Relaxed crystal structures

CoMnSe2 (I-42d), relaxed in r2SCAN:
{"group": "I-42d", "cell": {"a": 5.681, "c": 11.367}, "sites": [["Mn", "4a", 0, 0, 0], ["Co", "4b", 0, 0, 0.5], ["Se", "8d", 0.2654, 0.25, 0.125]]}

Co2MnSe3 (I-4m2), relaxed in r2SCAN:
{"group": "I-4m2", "cell": {"a": 3.965, "c": 17.085}, "sites": [["Mn", "2a", 0, 0, 0], ["Co", "4e", 0, 0, 0.3296], ["Se", "4f", 0, 0.5, 0.0901], ["Se", "2d", 0, 0.5, 0.75]]}

Y2Mn2O3Se2 (I4/mmm), relaxed in r2SCAN:
{"group": "I4/mmm", "cell": {"a": 3.972, "c": 18.89}, "sites": [["Y", "4e", 0, 0, 0.1934], ["Mn", "4c", 0, 0.5, 0], ["O", "2a", 0, 0, 0], ["O", "4d", 0, 0.5, 0.25], ["Se", "4e", 0, 0, 0.3958]]}

MnFe2Se3 (I-4m2), relaxed in r2SCAN:
{"group": "I-4m2", "cell": {"a": 4.057, "c": 17.019}, "sites": [["Mn", "2a", 0, 0, 0], ["Fe", "4e", 0, 0, 0.3306], ["Se", "4f", 0, 0.5, 0.0883], ["Se", "2d", 0, 0.5, 0.75]]}

La2Mn2O3Se2 (I4/mmm), relaxed in HSE06:
{"group": "I4/mmm", "cell": {"a": 4.123, "c": 19.135}, "sites": [["La", "4e", 0, 0, 0.1876], ["Mn", "4c", 0, 0.5, 0], ["O", "2a", 0, 0, 0], ["O", "4d", 0, 0.5, 0.25], ["Se", "4e", 0, 0, 0.4004]]}
